Relaxed structures from a DFT study of the 180° domain wall on (11-20) in wurtzite Al0.792Sc0.208N

They can include metastable forms and reference structures, such as a clean host or a free molecule. Learned potentials proposed many of the starting structures, and made any amorphous part.

The alloy with the wall at one place (Al95N120Sc25), relaxed in r2SCAN+rVV10:
240
Lattice="10.0193 0 0 0 11.0776 0 -0.0261 2.7753 24.0662" pbc="T T T"
N 0.425 10.329 0.678
N 7.751 3.034 0.818
N 2.769 3.091 0.796
Sc 4.886 3.115 0.833
Al 9.74 3.099 0.821
N 0.281 4.872 0.807
N 2.87 8.61 0.828
Al 9.815 8.59 0.767
Al 2.304 10.389 0.801
Al 7.265 10.485 0.842
Al 2.205 4.891 0.885
Al 7.298 4.857 0.854
N 5.39 5.083 0.893
Al 4.766 8.592 0.894
N 7.92 8.76 0.906
N 5.345 10.353 0.995
Sc 9.902 0.341 2.343
N 7.855 0.386 2.307
N 0.355 7.559 2.251
Al 2.256 7.633 2.329
N 2.752 0.331 2.358
Al 7.262 2.138 2.434
Al 2.252 2.197 2.381
N 0.365 2.34 2.409
N 7.925 5.638 2.432
Al 4.712 5.832 2.441
Al 9.797 5.75 2.4
N 5.206 7.648 2.442
Al 4.697 11.338 2.449
N 5.363 2.023 2.537
N 2.804 5.795 2.455
Sc 7.293 7.607 2.458
N 5.356 4.835 3.935
N 2.713 8.642 3.906
N 2.84 3.042 3.981
Al 4.751 3.027 4.003
N 7.862 3.026 4.022
Al 9.771 3.093 4.032
Al 2.241 4.84 4.02
Al 7.272 4.829 4.006
Al 4.661 8.581 3.972
N 5.17 10.402 4.016
Al 2.277 10.51 3.99
Sc 7.27 10.466 4.024
N 0.338 4.917 4.05
Sc 9.933 8.547 4.06
N 0.373 10.548 4.143
N 7.872 8.524 4.174
Al 4.778 5.692 5.514
N 5.277 7.525 5.451
Al 4.736 11.426 5.541
N 2.854 11.46 5.511
N 5.338 2.148 5.561
N 0.349 2.173 5.617
Al 2.252 2.168 5.581
Al 7.252 2.171 5.612
N 2.885 5.574 5.628
N 7.837 5.766 5.593
Al 7.239 7.571 5.625
Al 9.746 5.76 5.657
Sc 2.359 7.559 5.68
Al 9.758 11.435 5.666
N 7.88 11.481 5.71
N 0.293 7.544 5.82
N 5.398 4.826 7.042
N 5.401 10.542 7.04
Al 4.751 3.056 7.114
N 2.821 3.008 7.232
Al 9.76 3.042 7.197
N 7.876 3.071 7.15
Al 2.213 4.818 7.237
N 0.304 4.853 7.239
Al 7.28 4.865 7.169
Sc 4.936 8.58 7.217
N 7.714 8.567 7.224
N 0.149 10.414 7.239
Sc 2.245 10.463 7.239
Al 7.303 10.477 7.183
Al 9.68 8.556 7.273
N 2.877 8.526 7.4
N 5.433 2.255 8.641
Al 7.304 2.181 8.71
N 0.27 2.091 8.777
Al 2.173 2.134 8.825
N 2.689 5.781 8.839
Sc 4.796 5.803 8.775
N 7.816 5.837 8.753
Al 9.747 5.818 8.798
Al 9.688 11.345 8.823
Sc 4.892 11.389 8.828
N 7.745 11.357 8.815
Al 2.197 7.635 8.901
N 0.278 7.659 8.851
Al 7.29 7.662 8.86
N 5.424 7.732 9.01
N 2.81 11.45 8.954
N 7.907 3.141 10.208
N 0.338 10.407 10.345
Sc 4.702 3.022 10.378
N 2.589 3.067 10.432
Al 9.793 3.069 10.352
N 0.228 4.918 10.41
Al 2.12 4.908 10.434
N 5.457 4.882 10.439
Al 7.329 4.917 10.36
N 7.88 8.561 10.395
Al 9.767 8.58 10.425
Al 2.238 10.428 10.431
Al 7.252 10.358 10.386
N 2.806 8.577 10.47
Al 4.734 8.617 10.505
N 5.366 10.364 10.568
N 7.959 11.269 11.817
Sc 7.403 2.123 11.915
Al 9.801 11.308 11.907
N 5.35 1.938 11.967
N 0.194 2.13 12.03
Al 2.151 2.118 12.041
N 2.677 5.816 12.016
N 7.801 5.811 12.003
Al 9.726 5.825 12.012
N 0.316 7.628 11.986
Al 2.202 7.661 12.042
Al 7.255 7.659 11.959
N 2.763 11.352 12.017
Sc 4.767 5.889 12.061
N 5.375 7.841 12.084
Al 4.698 11.286 12.07
N 0.244 10.318 13.434
N 7.892 8.476 13.473
Al 9.777 8.514 13.544
Al 2.179 10.402 13.547
Sc 7.383 10.414 13.545
N 2.758 3.056 13.564
Al 9.683 3.139 13.617
N 0.244 4.916 13.597
Al 2.186 4.851 13.58
Al 7.256 4.929 13.636
N 2.805 8.597 13.61
Al 4.746 8.666 13.64
Sc 4.911 3.007 13.653
N 7.715 3.122 13.705
N 5.354 4.965 13.73
N 5.266 10.464 13.677
N 2.236 11.45 15.104
Al 2.841 2.13 15.225
N 2.333 5.814 15.219
Al 2.909 7.588 15.24
Sc 0.148 11.392 15.222
N 9.768 2.316 15.289
N 7.339 5.71 15.346
Al 5.422 5.837 15.348
Al 0.397 5.85 15.282
N 4.909 7.654 15.259
Sc 7.801 7.659 15.321
N 9.905 7.661 15.259
Al 5.445 11.357 15.326
Al 7.879 2.22 15.37
N 7.467 11.439 15.388
N 4.797 2.026 15.467
N 2.242 3.167 16.665
Al 0.379 3.15 16.819
Al 2.892 4.924 16.798
N 4.797 4.904 16.846
N 2.272 8.375 16.813
N 4.841 10.334 16.753
Sc 2.773 10.373 16.776
Al 5.417 3.115 16.881
N 7.33 3.115 16.919
Al 7.935 4.901 16.901
N 9.833 4.957 16.88
Al 0.395 8.498 16.883
Al 5.395 8.56 16.863
N 9.884 10.334 17.011
Al 7.947 10.455 16.954
N 7.294 8.685 17.074
N 4.756 7.547 18.309
N 9.915 2.172 18.446
Sc 2.777 2.251 18.443
Al 5.392 5.785 18.425
Al 2.874 7.573 18.397
Sc 5.328 11.445 18.434
N 7.411 11.502 18.391
Al 7.952 2.209 18.468
N 4.838 2.358 18.466
N 2.31 5.747 18.464
Al 0.404 5.802 18.484
N 7.315 5.813 18.459
Al 7.936 7.62 18.517
N 9.847 7.619 18.484
N 2.331 11.337 18.549
Al 0.423 11.361 18.517
N 2.35 8.597 19.927
Al 5.429 3.129 20.041
Al 0.426 8.574 20.034
Al 0.36 3.097 20.083
N 7.357 3.11 20.055
Al 2.9 4.899 20.087
Al 7.904 4.921 20.051
N 9.8 4.914 20.059
N 4.831 4.958 20.058
N 7.417 8.419 20.127
Sc 5.333 8.495 20.059
Al 2.861 10.43 20.094
Sc 7.915 10.434 20.054
N 9.987 10.434 20.104
N 4.769 10.45 20.15
N 2.23 3.147 20.192
N 4.738 13.167 21.457
Al 5.448 5.825 21.649
Al 5.353 11.415 21.625
N 7.221 11.56 21.599
Al 2.871 13.206 21.618
N 9.837 13.209 21.639
N 2.234 5.682 21.665
Al 0.367 5.768 21.67
N 7.365 5.776 21.668
Al 7.986 7.577 21.699
N 9.944 7.645 21.679
Sc 2.773 7.651 21.739
Al 0.435 11.376 21.687
N 2.339 11.366 21.7
Al 7.915 13.286 21.652
N 4.837 7.595 21.824
N 4.766 4.944 23.11
N 2.442 3.045 23.236
Sc 5.216 3.005 23.218
Al 0.446 3.054 23.181
N 7.343 3.069 23.231
Al 7.899 4.841 23.235
Al 2.869 4.884 23.219
N 7.366 8.45 23.232
N 9.84 10.437 23.189
Sc 7.731 10.474 23.238
N 9.834 4.852 23.259
Al 5.436 8.615 23.263
Al 0.367 8.658 23.268
Al 2.935 10.463 23.26
N 4.936 10.469 23.252
N 2.288 8.736 23.409
